Relaxed surfaces of MnNiSi (Pnma)

Miller indices refer to the conventional cell with roughly a = 5.9 Å, b = 3.6 Å, c = 6.9 Å. A slab's termination, or an adsorbate's site, needn't be the most stable one. Unless it was free, the lattice is the bulk crystal's, which may come from another functional.

A (210) slab (20 Mn, 20 Ni and 20 Si atoms, net moment 67.1 μB), relaxed in r2SCAN:
60
Lattice="6.8516 0 0 0 9.2258 0 0 0 24.62" pbc="T T F"
Si 0.879 0.253 7.071
Si 2.547 4.866 7.071
Mn 2.191 2.416 7.372
Mn 1.235 7.029 7.372
Ni 0.452 4.401 7.715
Ni 2.974 9.014 7.715
Ni 6.484 1.946 7.883
Ni 3.794 6.559 7.883
Si 4.322 1.502 8.237
Mn 4.616 3.983 8.169
Si 5.955 6.114 8.237
Mn 5.661 8.596 8.169
Si 0.854 3.008 9.42
Si 2.572 7.62 9.42
Mn 1.199 0.534 9.635
Mn 2.226 5.147 9.635
Ni 3.026 2.533 9.926
Ni 0.399 7.146 9.926
Ni 3.859 0.12 10.108
Ni 6.419 4.733 10.108
Mn 5.642 2.103 10.451
Mn 4.635 6.716 10.451
Si 4.3 4.257 10.673
Si 5.977 8.87 10.673
Si 2.569 1.119 11.685
Si 0.856 5.732 11.685
Mn 1.187 3.265 11.859
Mn 2.239 7.877 11.859
Ni 0.422 0.666 12.224
Ni 3.004 5.279 12.224
Ni 3.847 2.835 12.396
Ni 6.43 7.448 12.396
Mn 4.613 0.237 12.761
Mn 5.665 4.85 12.761
Si 5.995 2.382 12.935
Si 4.282 6.995 12.935
Si 2.552 3.857 13.947
Si 0.874 8.47 13.947
Mn 2.216 1.398 14.169
Mn 1.209 6.011 14.169
Ni 0.433 3.381 14.512
Ni 2.993 7.994 14.512
Ni 6.452 0.969 14.694
Ni 3.825 5.581 14.694
Mn 4.625 2.967 14.985
Mn 5.652 7.58 14.985
Si 4.28 0.494 15.2
Si 5.997 5.107 15.2
Si 0.897 2 16.383
Si 2.529 6.613 16.383
Mn 2.235 4.131 16.451
Mn 1.19 8.744 16.451
Ni 3.058 1.555 16.737
Ni 0.368 6.168 16.737
Ni 6.4 3.713 16.905
Ni 3.878 8.326 16.905
Mn 5.617 1.085 17.248
Mn 4.661 5.698 17.248
Si 4.305 3.248 17.549
Si 5.973 7.861 17.549

A (101) slab (12 Mn, 12 Ni and 12 Si atoms, net moment 40.3 μB), relaxed in r2SCAN:
36
Lattice="3.5322 0 0 0 9.0638 0 0 0 26.5362" pbc="T T F"
Si 0.883 6.911 7.091
Mn 2.649 8.673 7.333
Mn 0.883 4.405 7.553
Ni 2.649 2.402 7.966
Si 0.883 1.107 8.11
Ni 2.649 6.267 8.37
Ni 0.883 8.028 9.149
Si 2.649 4.204 9.309
Ni 0.883 2.848 9.728
Mn 2.649 0.808 10.106
Mn 0.883 5.565 10.386
Si 2.649 7.393 10.398
Si 0.883 1.694 11.638
Mn 2.649 3.53 11.69
Mn 0.883 8.289 11.919
Ni 2.649 6.246 12.348
Si 0.883 4.894 12.78
Ni 2.649 1.072 12.896
Ni 0.883 2.813 13.641
Si 2.649 8.054 13.756
Ni 0.883 6.703 14.188
Mn 2.649 4.659 14.617
Mn 0.883 0.354 14.846
Si 2.649 2.191 14.898
Si 0.883 5.556 16.138
Mn 2.649 7.384 16.15
Mn 0.883 3.077 16.431
Ni 2.649 1.037 16.808
Si 0.883 8.745 17.228
Ni 2.649 4.921 17.388
Ni 0.883 6.682 18.166
Si 2.649 2.777 18.426
Ni 0.883 1.482 18.571
Mn 2.649 8.543 18.983
Mn 0.883 4.276 19.204
Si 2.649 6.037 19.445

A (112) slab (20 Mn, 20 Ni and 20 Si atoms, net moment 68.4 μB), relaxed in r2SCAN:
60
Lattice="6.9055 0 0 -3.292 9.1538 0 0 0 24.5976" pbc="T T F"
Si -0.626 4.357 7.115
Si 2.079 2.105 7.204
Ni 0.733 6.124 7.256
Mn 3.985 3.694 7.534
Mn 2.57 8.186 7.606
Ni 1.481 0.058 7.755
Ni 3.962 1.037 7.797
Mn -0.438 1.964 7.892
Si 0.086 8.052 8.024
Si 2.747 5.734 8.136
Mn -1.792 6.344 8.08
Ni 1.35 3.926 8.273
Ni -0.998 4.148 9.413
Si 0.15 0.072 9.518
Si 4.529 2.346 9.506
Mn 2.108 1.713 9.78
Mn 0.766 6.187 9.821
Ni 3.33 7.051 9.975
Ni -1.175 8.118 9.995
Mn 1.34 9.036 10.131
Mn 3.299 4.376 10.287
Si 0.922 3.724 10.532
Si -1.629 5.973 10.582
Ni -0.452 1.92 10.658
Si 2.7 0.308 11.73
Ni 4.079 2.105 11.691
Si 1.953 7.225 11.761
Mn -2.979 8.82 12.029
Mn -1.042 4.137 12.146
Ni 1.54 5.057 12.246
Ni 3.88 6.11 12.351
Mn -0.443 7.03 12.451
Mn 1.494 2.346 12.568
Si 3.467 3.942 12.837
Si 6.012 1.704 12.868
Ni 1.342 9.062 12.907
Ni 2.259 0.093 13.94
Si 0.144 5.194 14.015
Si -2.407 7.442 14.066
Mn 2.122 6.79 14.311
Mn 4.08 2.131 14.466
Ni -0.31 3.049 14.603
Ni 2.09 4.116 14.622
Mn 6.604 0.3 14.818
Mn 4.654 4.979 14.777
Si 1.657 1.941 15.079
Si 0.891 8.821 15.092
Ni -0.487 7.018 15.184
Ni 4.071 7.241 16.325
Mn 0.307 4.823 16.518
Si 2.673 5.433 16.461
Si 5.334 3.114 16.573
Mn 2.245 0.049 16.706
Ni 4.751 0.976 16.8
Ni 0.326 1.954 16.842
Mn 2.85 2.98 16.992
Mn 1.435 7.473 17.063
Ni 4.687 5.043 17.342
Si 3.342 9.062 17.394
Si -0.859 6.809 17.482

A (013) slab (24 Mn, 24 Ni and 24 Si atoms, net moment 80.9 μB), relaxed in r2SCAN:
72
Lattice="5.9337 0 0 0 12.6187 0 0 0 24.7743" pbc="T T F"
Si 1.558 1.785 7.229
Si 1.408 8.094 7.229
Mn 0.18 5.914 7.286
Mn 2.786 12.223 7.286
Ni 2.076 3.964 7.525
Ni 0.89 10.273 7.525
Si 4.311 4.242 7.654
Si 4.59 10.551 7.654
Ni 3.758 2.067 7.771
Ni 5.142 8.377 7.771
Mn 5.767 0.139 8
Mn 3.134 6.448 8
Mn 0.137 2.895 8.985
Mn 2.83 9.204 8.985
Si 1.414 5.118 9.285
Si 1.553 11.428 9.285
Ni 2.086 1.004 9.39
Ni 0.881 7.313 9.39
Ni 5.067 5.326 9.618
Ni 3.834 11.636 9.618
Si 4.356 1.207 9.737
Si 4.544 7.517 9.737
Mn 3.145 3.453 9.954
Mn 5.755 9.762 9.954
Mn 2.804 6.222 10.994
Mn 0.163 12.531 10.994
Si 1.391 2.137 11.182
Si 1.576 8.447 11.182
Ni 0.837 4.312 11.292
Ni 2.13 10.621 11.292
Ni 5.08 2.376 11.535
Ni 3.82 8.685 11.535
Si 4.531 4.57 11.688
Si 4.37 10.88 11.688
Mn 3.13 0.487 11.868
Mn 5.77 6.796 11.868
Mn 2.804 3.233 12.906
Mn 0.163 9.543 12.906
Si 1.564 5.459 13.086
Si 1.403 11.769 13.086
Ni 0.854 1.345 13.24
Ni 2.113 7.654 13.24
Ni 3.804 5.718 13.483
Ni 5.097 12.027 13.483
Si 4.543 1.583 13.592
Si 4.357 7.892 13.592
Mn 5.771 3.808 13.78
Mn 3.13 10.117 13.78
Mn 2.789 0.267 14.82
Mn 0.178 6.576 14.82
Si 1.577 2.513 15.037
Si 1.39 8.822 15.037
Ni 2.1 4.703 15.157
Ni 0.867 11.012 15.157
Ni 3.848 2.716 15.384
Ni 5.053 9.026 15.384
Si 4.381 4.911 15.49
Si 4.519 11.221 15.49
Mn 5.796 0.826 15.789
Mn 3.104 7.135 15.789
Mn 0.167 3.582 16.774
Mn 2.8 9.891 16.774
Ni 2.175 1.653 17.003
Ni 0.792 7.962 17.003
Si 1.344 5.788 17.12
Si 1.623 12.097 17.12
Ni 5.043 6.066 17.249
Ni 3.857 12.375 17.249
Si 4.375 1.935 17.545
Mn 3.147 4.116 17.488
Si 4.525 8.245 17.545
Mn 5.753 10.425 17.488
